Relaxed surfaces of YCo4B (P6/mmm)

Miller indices refer to the conventional cell with roughly a = 5.0 Å, c = 6.8 Å. A slab's termination, or an adsorbate's site, needn't be the most stable one. Unless it was free, the lattice is the bulk crystal's, which may come from another functional.

A (10-10) slab with N added as an adsorbate (4 B, 16 Co, 1 N and 4 Y atoms, net moment 16.6 μB), relaxed in RPBE with the first 12 atoms held:
25
Lattice="5.0621 0 0 0 6.8625 0 0 0 22.6059" pbc="T T F"
B 2.531 3.431 6.517
Co 2.531 0 6.662
Co 1.263 2.055 7.106
Co 3.8 2.055 7.107
Co 1.263 4.808 7.106
Co 3.8 4.808 7.107
Co 0 0 7.584
B 0 3.431 7.891
Y 2.531 0 9.322
Co 0 1.982 9.322
Y 2.531 3.431 9.322
Co 0 4.88 9.322
Co 0.001 0 10.82
B 0.002 3.431 10.774
Co 1.276 2.036 11.551
Co 3.792 2.037 11.551
Co 1.276 4.827 11.551
Co 3.792 4.826 11.551
Co 2.536 0 12.065
B 2.535 3.431 12.491
Y 0.005 0 13.592
Co 2.533 1.773 13.726
Y 0.004 3.431 13.691
Co 2.533 5.089 13.726
N 2.534 0 14.092

A (10-10) slab (4 B, 16 Co and 4 Y atoms, net moment 17.6 μB), relaxed in RPBE with the first 12 atoms held:
24
Lattice="5.0621 0 0 0 6.8625 0 0 0 22.6059" pbc="T T F"
B 2.531 3.431 6.517
Co 2.531 0 6.662
Co 1.263 2.055 7.106
Co 3.8 2.055 7.107
Co 1.263 4.808 7.106
Co 3.8 4.808 7.107
Co 0 0 7.584
B 0 3.431 7.891
Y 2.531 0 9.322
Co 0 1.982 9.322
Y 2.531 3.431 9.322
Co 0 4.88 9.322
Co 0 0 10.812
B 0 3.431 10.774
Co 1.252 2.02 11.566
Co 3.811 2.02 11.566
Co 1.252 4.843 11.566
Co 3.811 4.843 11.566
Co 2.532 0 12.091
B 2.531 3.431 12.481
Y 0.001 0 13.534
Co 2.532 1.781 13.639
Co 2.532 5.081 13.639
Y 0.001 3.431 13.714
